Relaxed structures from a DFT study of one H2O molecule in porous organosilicate glass (SiCOH) with two methyl groups to three Si (modelled as Si27C18O45H54)

They can include metastable forms, forms that only their symmetry keeps from distorting, and reference structures, such as a clean host or a free molecule. Many lattices were held, and may come from another functional. Learned potentials proposed many of the starting structures, and made any amorphous part.

A cell of the film with one added H2O (18 C, 56 H, 46 O and 27 Si atoms), relaxed in r2SCAN+rVV10:
147
Lattice="12.5733 0.129 0.0919 0.1428 13.7754 0.4231 0.101 0.4051 12.913" pbc="T T T"
C 9.533 1.606 0.308
O 2.681 4.62 0.259
Si 7.78 1.089 0.393
O 0.2 2.287 0.523
H 9.864 5.546 0.591
Si 1.912 5.957 0.729
O 0.48 8.834 0.738
O 6.877 2.305 1.001
O 0.338 5.606 0.98
H 9.946 1.792 1.304
H 10.41 4.023 1.307
Si 11.519 8.743 1.322
O 2.85 10.579 1.327
Si 5.306 2.505 1.367
O 6.173 11.432 1.375
C 10.202 5.074 1.52
O 2.237 1.151 1.685
Si 10.1 11.378 1.735
O 7.735 13.555 1.742
Si 0.755 1.738 1.931
O 4.815 1.111 2.071
H 5.424 4.856 2.085
H 3.712 6.927 2.106
O 10.975 10.06 2.061
H 9.382 5.122 2.244
Si 11.704 5.916 2.151
C 2.66 6.666 2.256
O 8.616 11.163 2.325
Si 7.288 12.122 2.345
O 11.433 7.513 2.36
O 10.809 12.651 2.409
C 5.074 3.915 2.522
H 2.12 7.579 2.53
Si 3.419 0.464 2.55
O 12.396 0.703 2.621
O 3.616 12.653 2.736
H 4.01 4.029 2.755
Si 2.982 11.158 2.829
O 0.82 2.946 3.006
H 8.043 2.873 3.108
H 2.595 5.969 3.097
H 5.011 9.893 3.383
H 5.614 3.749 3.458
O 1.485 11.247 3.471
O 12.173 5.341 3.61
Si 11.398 13.508 3.628
C 4.034 10.047 3.85
O 10.059 0.601 3.86
H 3.554 9.07 3.963
O 3.172 0.771 4.119
O 10.943 3.08 4.09
Si 12.379 3.821 4.119
C 6.746 12.292 4.091
C 8.135 2.661 4.177
H 5.793 12.816 4.185
H 7.362 1.93 4.438
Si 9.804 2.031 4.591
H 6.663 11.319 4.582
H 7.512 12.87 4.621
H 7.93 3.585 4.729
O 12.034 12.557 4.768
H 4.193 10.462 4.851
Si 0.854 11.621 4.928
Si 2.554 0.213 5.519
O 0.426 3.683 5.516
H 12.418 9.578 5.491
O 1.922 12.584 5.694
C 0.518 10.126 5.935
O 1.472 1.3 6.041
O 9.96 1.823 6.191
H 1.441 9.582 6.157
H 4.896 13.182 6.62
Si 0.87 2.647 6.705
H 10.395 4.824 6.96
H 12.619 10.52 6.979
H 4.35 0.89 7.067
C 4.083 13.72 7.12
H 8.984 13.045 7.156
H 3.023 3.679 7.268
O 12.114 2.359 7.639
Si 10.489 2.469 7.587
H 10.672 12.768 7.579
H 8.868 4.319 7.72
C 2.094 3.465 7.806
C 9.957 4.219 7.763
C 9.648 12.734 7.967
H 3.768 13.124 7.979
H 1.705 4.414 8.187
H 9.416 11.695 8.227
H 2.338 2.836 8.67
H 10.282 4.641 8.719
O 9.871 1.55 8.784
H 0.464 13.571 9.094
H 10.531 8.022 9.18
H 1.627 12.232 9.229
Si 9.442 13.808 9.444
H 2.172 13.916 9.366
C 1.362 13.222 9.616
H 5.015 1.526 9.72
H 8.666 2.921 9.83
O 7.874 13.942 9.845
H 12.498 3.631 9.878
H 4.578 4.124 9.948
H 4.738 13.58 10.024
H 3.411 5.444 10.161
C 10.26 7.879 10.23
C 5.034 0.567 10.251
O 8.117 3.59 10.268
H 9.175 7.988 10.319
H 10.517 6.852 10.51
C 4.161 4.831 10.672
O 10.265 13.212 10.714
H 7.577 3.065 10.877
H 11.138 3.268 10.948
C 12.168 3.636 10.921
O 10.713 10.609 10.915
H 4.973 5.491 10.992
H 4.399 0.659 11.139
O 0.184 8.786 11.091
Si 6.894 13.897 11.145
H 12.172 4.671 11.283
Si 11.129 9.077 11.304
Si 1.095 13.198 11.435
O 0.596 0.908 11.533
H 6.918 9.328 11.512
O 2.263 2.938 11.632
Si 10.873 12.053 11.641
O 7.313 1.201 11.806
O 6.992 12.407 11.787
Si 0.715 2.489 11.867
O 2.401 10.02 11.877
O 12.44 12.328 11.923
Si 3.428 3.964 12.117
Si 1.328 8.875 12.243
O 2.412 12.647 12.219
O 4.666 11.301 12.26
O 2.079 7.45 12.414
C 7.006 9.682 12.544
H 9.717 2.932 12.637
H 10.252 1.242 12.744
Si 3.109 11.256 12.66
Si 6.222 11.332 12.732
H 8.069 9.728 12.802
O 4.578 3.128 12.9
O 10.747 8.837 12.888
O 10.09 12.031 13.054
H 6.533 8.941 13.196

A cell of the film with one added H2O (18 C, 56 H, 46 O and 27 Si atoms), relaxed in r2SCAN+rVV10:
147
Lattice="12.5733 0.129 0.0919 0.1428 13.7754 0.4231 0.101 0.4051 12.913" pbc="T T T"
Si 7.796 1.103 0.346
C 9.553 1.625 0.334
O 2.625 4.597 0.273
O 0.188 2.273 0.508
H 9.824 5.565 0.67
Si 1.878 5.943 0.749
O 0.476 8.849 0.76
O 6.865 2.308 0.93
O 0.292 5.62 0.975
H 9.929 1.791 1.348
Si 5.303 2.508 1.324
O 2.827 10.617 1.282
O 6.179 11.457 1.332
H 10.356 4.046 1.407
Si 11.521 8.757 1.365
C 10.168 5.105 1.603
O 2.232 1.14 1.662
O 7.747 13.573 1.707
Si 10.098 11.39 1.78
Si 0.757 1.738 1.916
O 4.814 1.112 2.025
H 5.448 4.851 2.068
H 3.674 6.885 2.139
O 10.974 10.072 2.108
Si 11.696 5.935 2.187
H 9.361 5.181 2.337
C 2.622 6.626 2.289
O 8.601 11.176 2.331
Si 7.28 12.15 2.318
O 11.445 7.532 2.41
Si 3.426 0.465 2.524
C 5.085 3.91 2.493
O 10.788 12.662 2.474
O 12.392 0.72 2.627
H 2.087 7.54 2.572
H 4.022 4.033 2.725
O 3.629 12.654 2.715
Si 2.981 11.166 2.793
H 8.169 2.918 2.957
O 0.837 2.963 2.97
H 2.557 5.924 3.125
H 5.006 9.878 3.31
H 5.618 3.725 3.429
O 1.491 11.258 3.451
O 12.207 5.354 3.626
Si 11.412 13.526 3.67
C 4.033 10.028 3.784
O 10.097 0.626 3.935
H 3.548 9.052 3.885
C 8.19 2.727 4.033
O 3.186 0.777 4.091
Si 12.45 3.839 4.131
C 6.727 12.335 4.059
O 11.022 3.086 4.192
H 5.822 12.935 4.162
H 7.396 2.005 4.256
H 6.564 11.365 4.535
Si 9.811 2.084 4.592
H 7.946 3.66 4.553
H 7.533 12.843 4.604
H 4.199 10.427 4.791
O 12.072 12.575 4.795
Si 0.89 11.625 4.924
Si 2.591 0.215 5.5
O 0.577 3.723 5.491
H 12.435 9.588 5.493
O 1.974 12.573 5.68
C 0.554 10.125 5.925
O 1.486 1.284 6.02
H 1.474 9.568 6.128
O 9.783 1.929 6.214
H 4.882 13.102 6.633
H 7.749 1.873 6.686
Si 0.903 2.642 6.679
H 4.476 0.907 6.928
H 12.678 10.523 6.979
O 6.864 1.795 7.074
H 10.237 4.872 7.14
H 9.075 12.974 7.146
C 4.121 13.741 7.095
H 3.054 3.572 7.377
O 12.076 2.389 7.505
Si 10.457 2.477 7.604
H 10.744 12.677 7.631
H 6.997 1.22 7.846
C 2.09 3.39 7.864
C 9.895 4.196 7.932
H 8.801 4.237 7.968
C 9.707 12.66 7.983
H 3.787 13.252 8.012
H 1.721 4.351 8.236
H 9.45 11.627 8.24
H 2.267 2.743 8.73
O 9.962 1.466 8.768
H 10.283 4.569 8.884
H 1.548 12.264 9.149
H 0.382 13.606 9.068
H 10.488 8.014 9.236
H 2.098 13.942 9.301
Si 9.479 13.76 9.439
H 5.056 1.537 9.634
C 1.293 13.247 9.561
O 7.886 13.923 9.774
H 12.502 3.624 9.867
H 4.506 4.201 9.933
H 4.743 13.597 10.044
C 5.072 0.609 10.216
H 3.328 5.503 10.192
C 10.238 7.852 10.288
H 9.154 7.942 10.399
H 10.525 6.829 10.551
C 4.092 4.888 10.679
O 10.231 13.179 10.753
H 11.133 3.141 10.874
C 12.134 3.58 10.896
H 4.896 5.554 11.008
O 10.687 10.583 10.961
H 4.46 0.761 11.112
Si 6.928 13.912 11.105
O 12.737 8.889 11.218
H 12.063 4.603 11.284
Si 11.111 9.056 11.355
Si 1.084 13.187 11.388
O 0.593 0.883 11.53
H 6.927 9.335 11.483
O 2.24 2.936 11.608
O 7.406 1.187 11.746
Si 10.872 12.033 11.67
O 6.99 12.412 11.735
Si 0.702 2.465 11.854
O 2.39 10.005 11.862
O 12.448 12.302 11.899
Si 3.388 3.973 12.11
O 2.43 12.636 12.12
O 4.671 11.283 12.227
Si 1.319 8.871 12.266
O 2.079 7.451 12.45
C 7.012 9.69 12.516
Si 3.11 11.255 12.613
H 9.777 2.96 12.685
Si 6.229 11.344 12.693
H 10.283 1.263 12.784
H 8.073 9.726 12.783
O 4.554 3.142 12.871
O 10.738 8.83 12.943
O 10.125 12.042 13.098
H 6.524 8.957 13.166

A cell of the film with one added H2O (18 C, 56 H, 46 O and 27 Si atoms), relaxed in r2SCAN+rVV10:
147
Lattice="12.5733 0.129 0.0919 0.1428 13.7754 0.4231 0.101 0.4051 12.913" pbc="T T T"
C 9.448 1.658 0.117
H 10.07 5.339 0.328
Si 7.732 1.085 0.371
O 0.394 2.339 0.441
O 10.224 11.741 0.437
Si 2.045 6.016 0.502
H 6.282 8.603 0.52
O 0.348 8.804 0.701
O 0.523 5.533 0.836
H 10.745 3.807 0.898
H 9.953 1.837 1.069
O 6.832 2.264 1.061
C 10.428 4.802 1.214
Si 11.41 8.537 1.246
Si 5.239 2.432 1.335
O 2.632 10.734 1.447
O 6.139 11.57 1.425
O 2.082 0.784 1.717
Si 0.654 1.526 1.804
H 3.885 7.024 1.776
O 7.873 13.566 1.771
O 4.705 0.996 1.909
H 9.594 4.696 1.913
Si 11.842 5.695 1.954
C 2.864 6.694 1.997
Si 10.09 11.198 1.95
O 12.041 0.577 2.097
O 10.74 9.727 2.082
H 5.281 4.731 2.234
O 11.438 7.259 2.231
H 2.296 7.55 2.376
O 8.538 11.104 2.359
Si 7.303 12.181 2.386
Si 3.384 0.372 2.584
C 4.925 3.754 2.573
H 3.85 3.834 2.766
H 2.909 5.959 2.807
Si 2.96 11.096 2.993
O 10.879 12.14 2.984
O 3.685 12.549 3.041
O 0.671 2.55 3.054
H 7.877 2.694 3.237
H 4.951 9.677 3.232
O 12.28 5.113 3.412
H 5.418 3.517 3.521
Si 11.425 13.485 3.655
O 10.038 0.546 3.834
H 12.622 8.024 3.803
H 3.486 8.872 3.849
H 0.709 9.291 3.793
C 4.018 9.825 3.785
O 1.529 11.197 3.793
O 3.224 0.936 4.093
O 10.808 3.062 4.107
Si 12.32 3.637 4.066
O 0.787 8.378 4.109
C 6.773 12.424 4.127
H 6.051 13.239 4.211
C 8.033 2.497 4.302
H 7.31 1.733 4.609
Si 9.747 1.938 4.627
H 6.331 11.521 4.555
H 7.659 12.687 4.715
H 4.27 10.135 4.806
H 7.816 3.415 4.858
O 12.445 13.133 4.859
Si 1.006 11.904 5.179
O 0.367 3.589 5.455
Si 2.79 0.398 5.573
O 2.256 12.7 5.853
H 11.993 10.339 6.068
O 1.687 1.408 6.186
O 9.988 1.68 6.21
C 0.337 10.669 6.356
H 1.055 9.863 6.53
C 4.291 0.287 6.624
H 5.192 13.439 6.562
Si 0.873 2.695 6.727
H 4.731 1.274 6.798
H 10.277 4.701 7.006
H 2.854 4.019 7.263
H 12.688 11.277 7.407
H 9.093 12.824 7.357
Si 10.505 2.33 7.612
O 12.137 2.3 7.636
C 1.949 3.723 7.804
H 8.796 4.086 7.765
C 9.89 4.056 7.803
H 10.688 12.42 7.992
H 4.209 13.617 8.018
H 1.443 4.639 8.126
C 9.631 12.516 8.259
H 9.264 11.532 8.565
H 2.254 3.173 8.701
O 9.947 1.396 8.811
H 10.204 4.481 8.761
H 10.498 8.445 8.994
H 0.632 13.493 8.984
H 1.833 12.212 9.276
H 2.301 13.923 9.345
H 4.861 1.331 9.588
C 1.505 13.211 9.584
Si 9.39 13.75 9.603
H 4.817 3.798 9.808
H 12.466 3.766 9.844
H 3.772 5.229 9.823
O 7.803 13.968 9.886
C 10.225 8.115 10.001
H 10.517 7.065 10.102
H 9.138 8.181 10.1
H 4.621 13.378 10.146
C 4.92 0.457 10.243
C 4.435 4.609 10.434
H 5.287 5.224 10.742
C 12.233 3.802 10.912
H 11.194 3.486 11.04
O 10.073 13.271 11.003
H 4.308 0.653 11.13
O 12.69 9.066 11.117
O 10.585 10.695 11.142
Si 6.792 13.862 11.162
H 12.332 4.836 11.26
Si 11.058 9.143 11.263
O 0.572 1.022 11.368
Si 1.111 13.285 11.379
O 2.348 2.968 11.453
H 6.713 9.27 11.713
Si 0.797 2.577 11.757
Si 10.857 12.142 11.827
O 6.904 12.351 11.778
O 12.442 12.427 11.831
O 7.131 1.142 11.867
Si 3.557 3.957 11.911
O 2.276 10.181 11.959
Si 1.241 8.976 12.2
O 2.041 7.573 12.254
O 2.366 12.791 12.297
O 4.557 11.355 12.438
H 10.127 1.317 12.477
H 9.549 2.994 12.456
C 6.855 9.686 12.715
O 4.585 3.125 12.845
O 2.951 5.171 12.799
O 10.688 8.626 12.786
Si 2.99 11.382 12.786
Si 6.134 11.373 12.824
H 7.929 9.704 12.928

A cell of the film with one added H2O (18 C, 56 H, 46 O and 27 Si atoms), relaxed in r2SCAN+rVV10:
147
Lattice="12.5733 0.129 0.0919 0.1428 13.7754 0.4231 0.101 0.4051 12.913" pbc="T T T"
Si 7.798 1.119 0.329
O 2.536 4.526 0.286
C 9.558 1.627 0.357
O 0.172 2.219 0.538
H 9.713 5.577 0.698
Si 1.788 5.863 0.779
O 0.46 8.807 0.795
O 6.861 2.324 0.902
O 0.195 5.575 0.982
Si 5.308 2.548 1.317
O 2.807 10.7 1.286
H 9.912 1.79 1.379
Si 11.495 8.744 1.386
O 6.168 11.464 1.353
H 10.211 4.055 1.458
C 10.055 5.122 1.634
O 2.238 1.159 1.711
O 7.724 13.592 1.69
Si 10.131 11.405 1.762
H 5.424 4.93 1.899
Si 0.751 1.729 1.958
O 4.823 1.186 2.09
H 3.585 6.812 2.145
O 10.976 10.073 2.119
Si 11.606 5.92 2.201
C 2.536 6.547 2.313
O 8.619 11.202 2.277
Si 7.292 12.165 2.309
C 5.129 4.01 2.415
H 9.258 5.233 2.376
O 11.393 7.522 2.428
O 10.822 12.663 2.477
Si 3.445 0.509 2.573
H 1.996 7.453 2.612
O 12.417 0.706 2.706
H 4.083 4.117 2.72
Si 3.009 11.21 2.806
O 3.67 12.696 2.768
H 8.094 2.826 3.03
O 0.804 2.978 2.987
H 2.483 5.836 3.142
H 5.739 3.906 3.317
H 5.026 9.878 3.255
O 1.531 11.294 3.489
O 12.124 5.344 3.637
C 4.063 10.033 3.748
Si 11.422 13.501 3.705
H 3.561 9.064 3.828
O 10.085 0.578 3.959
O 3.195 0.822 4.14
C 8.143 2.643 4.107
O 10.957 3.059 4.135
Si 12.377 3.827 4.13
C 6.777 12.336 4.063
H 5.875 12.938 4.181
H 7.361 1.916 4.355
H 6.614 11.361 4.53
Si 9.792 2.034 4.622
H 7.909 3.581 4.622
H 7.596 12.831 4.599
H 4.251 10.4 4.763
O 12.07 12.534 4.824
Si 0.916 11.636 4.959
Si 2.578 0.26 5.539
O 0.468 3.718 5.505
H 12.547 9.561 5.536
O 1.97 12.617 5.72
C 0.637 10.128 5.967
O 1.475 1.328 6.054
O 9.865 1.897 6.232
H 1.579 9.611 6.174
Si 0.868 2.681 6.705
H 4.924 13.252 6.656
H 0.174 10.382 6.926
H 4.37 0.973 7.075
H 9.105 13.009 7.118
C 4.108 13.794 7.145
H 10.238 4.866 7.151
H 3.017 3.692 7.308
O 12.086 2.412 7.597
Si 10.459 2.471 7.635
H 10.77 12.701 7.605
C 2.075 3.491 7.828
C 9.882 4.191 7.938
H 8.789 4.24 7.959
C 9.731 12.679 7.952
H 3.796 13.213 8.015
H 1.688 4.45 8.19
H 9.473 11.641 8.188
H 2.296 2.872 8.704
O 9.948 1.471 8.799
H 10.254 4.568 8.896
H 1.537 12.414 9.034
H 0.392 13.771 9.113
H 10.446 7.944 9.271
H 2.119 14.061 9.332
Si 9.488 13.748 9.429
C 1.308 13.356 9.545
H 5.117 1.638 9.637
O 7.907 13.864 9.784
H 12.504 3.492 9.888
H 4.459 4.16 9.959
H 4.744 13.716 10.001
C 5.096 0.696 10.195
H 3.229 5.415 10.171
C 10.218 7.798 10.331
H 9.135 7.871 10.462
H 10.526 6.784 10.607
C 4.015 4.85 10.683
O 10.293 13.154 10.713
H 11.13 2.922 10.839
C 12.104 3.414 10.902
H 4.785 5.561 11
O 10.665 10.548 10.953
H 4.486 0.851 11.092
Si 6.933 13.936 11.086
O 12.716 8.87 11.241
H 11.963 4.427 11.299
Si 11.086 9.028 11.369
Si 1.138 13.131 11.361
H 7.199 9.4 11.525
O 0.638 0.761 11.647
O 2.217 2.86 11.623
Si 10.92 12.004 11.63
O 7.44 1.202 11.722
O 12.517 12.203 11.809
O 6.908 12.453 11.751
Si 0.692 2.362 11.893
O 2.417 9.899 11.926
H 4.923 8.724 11.995
O 2.518 12.534 11.993
Si 3.34 3.928 12.119
H 3.888 7.611 12.113
O 4.841 7.78 12.184
Si 1.283 8.82 12.3
O 4.718 11.076 12.274
O 2.007 7.372 12.467
C 7.246 9.783 12.55
Si 3.144 11.182 12.614
H 9.81 2.957 12.707
Si 6.27 11.328 12.721
H 10.289 1.254 12.826
H 8.295 9.991 12.78
O 4.526 3.124 12.877
O 10.719 8.827 12.96
O 10.211 12.058 13.079
H 6.901 8.991 13.22

A cell of the film with one added H2O (18 C, 56 H, 46 O and 27 Si atoms), relaxed in r2SCAN+rVV10:
147
Lattice="12.5733 0.129 0.0919 0.1428 13.7754 0.4231 0.101 0.4051 12.913" pbc="T T T"
C 9.504 1.58 0.207
Si 7.758 1.036 0.264
H 6.17 8.539 0.346
O 0.213 2.347 0.491
H 9.974 5.373 0.484
Si 1.982 6.026 0.635
O 0.374 8.852 0.782
O 6.839 2.228 0.88
O 0.429 5.57 0.866
H 9.887 1.747 1.218
Si 5.302 2.581 1.25
H 10.583 3.854 1.156
O 6.048 11.493 1.344
C 10.329 4.888 1.4
Si 11.437 8.614 1.36
O 2.775 10.83 1.374
H 5.704 4.952 1.617
O 7.763 13.508 1.641
O 2.108 1.021 1.702
Si 0.591 1.553 1.839
Si 10.054 11.239 1.927
Si 11.798 5.771 2.048
H 3.726 7.04 2.041
O 12.151 0.444 2.146
O 4.705 1.313 2.1
H 9.509 4.885 2.124
C 5.274 4.139 2.213
C 2.701 6.688 2.193
O 10.8 9.833 2.179
O 8.474 11.035 2.167
O 11.449 7.337 2.336
Si 7.243 12.111 2.265
H 4.262 4.42 2.502
H 2.098 7.54 2.53
Si 3.374 0.568 2.601
Si 3.016 11.282 2.906
O 3.724 12.751 2.94
H 2.716 5.942 2.994
O 10.615 12.278 3.01
O 0.485 2.531 3.12
H 7.958 2.814 3.122
H 5.856 4.047 3.133
H 4.995 9.872 3.288
O 12.311 5.171 3.476
O 1.552 11.397 3.622
Si 11.382 13.5 3.696
H 3.511 9.084 3.846
C 4.041 10.04 3.794
O 10.133 0.74 3.853
C 6.8 12.358 4.03
O 3.087 1.009 4.14
H 6.034 13.128 4.143
C 7.992 2.554 4.184
Si 12.271 3.712 4.152
H 7.279 1.738 4.346
O 10.733 3.267 4.343
H 3.247 3.004 4.424
H 6.453 11.441 4.511
H 7.705 12.694 4.551
Si 9.684 2.06 4.677
O 3.294 3.924 4.736
H 7.653 3.419 4.763
H 4.245 10.367 4.819
O 12.299 12.982 4.923
H 2.378 4.143 4.961
Si 0.989 11.853 5.081
O 0.453 3.66 5.491
Si 2.674 0.392 5.604
H 12.288 9.959 5.671
O 2.168 12.69 5.838
C 0.492 10.406 6.092
O 1.546 1.367 6.229
O 9.776 1.749 6.267
H 1.345 9.742 6.268
H 5.104 13.491 6.518
C 4.191 0.285 6.627
H 4.597 1.28 6.835
Si 0.808 2.697 6.779
H 10.056 4.752 7.061
H 12.674 10.845 7.158
H 9.378 12.858 7.261
H 2.845 3.862 7.426
Si 10.367 2.39 7.646
O 11.996 2.381 7.585
C 1.898 3.628 7.924
H 8.652 4.12 7.939
C 9.745 4.105 7.89
H 10.933 12.523 8.024
H 4.15 13.559 8.002
H 1.442 4.572 8.238
C 9.851 12.548 8.198
H 9.52 11.534 8.44
H 2.119 3.048 8.827
H 10.13 4.538 8.818
H 2.16 0.31 8.929
O 9.898 1.425 8.857
H 0.631 13.68 8.958
H 10.455 8.299 9.143
H 1.825 12.385 9.187
C 1.499 13.368 9.547
H 4.947 1.35 9.553
Si 9.431 13.716 9.556
O 7.817 13.812 9.747
H 4.585 3.981 9.808
H 12.416 3.851 9.899
H 3.53 5.396 9.961
H 4.63 13.414 10.117
C 4.983 0.47 10.202
C 10.189 8.033 10.17
H 10.461 6.986 10.331
H 9.104 8.124 10.276
C 4.232 4.752 10.499
H 5.094 5.361 10.791
H 11.078 3.348 10.937
C 12.085 3.774 10.938
O 10.066 13.241 10.98
H 4.408 0.692 11.108
O 10.604 10.67 11.147
Si 6.856 13.812 11.065
O 12.679 8.997 11.216
Si 1.104 13.335 11.342
O 0.528 1.034 11.424
H 12.044 4.782 11.368
Si 11.05 9.119 11.365
O 2.207 3.054 11.545
H 6.728 9.261 11.578
O 7.304 1.122 11.689
O 6.943 12.329 11.745
O 12.465 12.424 11.733
Si 0.67 2.599 11.814
Si 10.883 12.131 11.797
Si 3.449 4.008 11.986
O 2.251 10.19 11.958
O 4.559 11.356 12.247
O 2.379 12.819 12.214
Si 1.246 8.979 12.279
O 2.077 7.594 12.391
H 10.241 1.238 12.637
H 9.689 2.923 12.566
C 6.809 9.636 12.603
Si 6.112 11.332 12.72
Si 3.016 11.415 12.694
O 4.53 3.11 12.795
O 10.682 8.706 12.915
H 7.865 9.623 12.894
O 2.91 5.167 12.99
O 10.413 12.168 13.338

A cell of the film with one added H2O (18 C, 56 H, 46 O and 27 Si atoms), relaxed in r2SCAN+rVV10:
147
Lattice="12.5733 0.129 0.0919 0.1428 13.7754 0.4231 0.101 0.4051 12.913" pbc="T T T"
C 9.495 1.596 0.199
Si 7.76 1.041 0.358
O 0.356 2.291 0.438
H 10.091 5.285 0.435
H 6.337 8.547 0.36
Si 2.056 6 0.544
O 0.405 8.794 0.698
O 0.536 5.51 0.882
O 6.858 2.225 1.035
H 10.735 3.781 1.104
H 9.95 1.76 1.179
Si 5.276 2.433 1.34
Si 11.47 8.567 1.287
O 6.123 11.488 1.349
C 10.443 4.802 1.354
O 2.745 10.659 1.359
O 2.126 0.819 1.691
O 7.833 13.499 1.723
Si 0.685 1.53 1.816
H 3.876 7.064 1.806
Si 10.085 11.201 1.909
O 4.737 1.038 1.996
Si 11.874 5.726 2.021
C 2.849 6.752 2.022
H 5.353 4.778 2.099
H 9.61 4.765 2.061
O 10.826 9.782 2.108
O 12.107 0.571 2.201
O 11.494 7.29 2.268
H 2.285 7.644 2.315
O 8.524 11.025 2.261
Si 7.284 12.095 2.317
C 5.008 3.825 2.51
Si 3.402 0.352 2.573
H 3.939 3.923 2.729
H 2.869 6.082 2.886
Si 2.964 11.1 2.903
O 10.753 12.235 2.932
O 3.732 12.535 2.92
O 0.732 2.607 3.023
H 8.004 2.823 3.163
H 4.88 9.616 3.321
H 5.53 3.648 3.454
O 12.355 5.165 3.49
O 1.499 11.301 3.596
Si 11.392 13.485 3.689
C 3.939 9.847 3.829
O 10.054 0.613 3.87
H 3.375 8.918 3.954
O 3.172 0.811 4.107
Si 12.418 3.661 4.095
C 6.773 12.315 4.067
C 8.107 2.634 4.235
O 10.911 3.093 4.189
H 6.047 13.124 4.17
H 7.346 1.897 4.513
H 6.346 11.404 4.494
Si 9.779 2.011 4.647
H 0.735 6.421 4.603
H 7.666 12.58 4.645
H 7.894 3.564 4.773
H 4.175 10.227 4.829
O 12.332 12.987 4.904
Si 0.957 11.775 5.062
O 1.359 6.772 5.258
O 0.534 3.597 5.462
Si 2.722 0.245 5.569
H 12.066 10.025 5.658
H 1.538 6.007 5.82
O 2.162 12.562 5.832
C 0.367 10.347 6.047
H 1.131 9.567 6.122
O 1.635 1.284 6.177
O 9.932 1.758 6.241
H 5.12 13.27 6.532
Si 0.927 2.626 6.726
H 4.65 1.058 6.868
H 10.288 4.756 7.051
C 4.356 13.859 7.052
H 12.656 10.78 7.151
H 2.991 3.807 7.314
H 9.207 12.883 7.287
O 12.14 2.336 7.599
Si 10.509 2.381 7.631
C 2.058 3.562 7.834
C 9.924 4.112 7.86
H 8.83 4.156 7.862
H 10.804 12.51 7.937
H 4.128 13.349 7.99
H 1.607 4.502 8.172
C 9.74 12.57 8.191
H 9.397 11.568 8.468
H 2.316 2.983 8.727
O 9.985 1.432 8.832
H 10.278 4.53 8.806
H 0.619 13.488 8.966
H 10.447 8.322 9.066
H 1.803 12.188 9.223
H 2.302 13.889 9.301
C 1.498 13.188 9.548
H 4.935 1.367 9.566
Si 9.449 13.759 9.565
H 12.493 3.756 9.845
O 7.855 13.945 9.832
H 4.813 3.855 9.851
H 3.744 5.269 9.901
C 10.198 8.036 10.092
H 4.671 13.419 10.102
C 4.983 0.484 10.21
H 10.489 6.99 10.231
H 9.114 8.109 10.216
C 4.42 4.647 10.496
H 5.262 5.271 10.812
C 12.217 3.738 10.902
H 11.191 3.366 10.974
O 10.123 13.248 10.957
H 4.377 0.678 11.102
O 12.692 8.998 11.126
O 10.617 10.663 11.103
Si 6.854 13.861 11.117
H 12.248 4.763 11.29
Si 11.064 9.109 11.295
O 0.627 0.983 11.361
Si 1.142 13.246 11.351
O 2.337 2.987 11.484
H 6.81 9.272 11.571
O 6.948 12.351 11.733
O 7.225 1.138 11.813
Si 0.796 2.541 11.761
Si 10.887 12.111 11.788
O 12.473 12.391 11.815
O 2.305 10.119 11.89
Si 3.559 3.948 11.962
Si 1.264 8.931 12.186
O 2.411 12.734 12.235
O 2.054 7.52 12.26
O 4.603 11.295 12.294
H 10.197 1.253 12.585
H 9.642 2.938 12.55
C 6.92 9.658 12.59
Si 3.047 11.319 12.695
Si 6.168 11.33 12.728
O 10.713 8.663 12.842
H 7.987 9.686 12.835
O 4.591 3.074 12.854
O 2.983 5.14 12.902
O 10.336 12.12 13.301
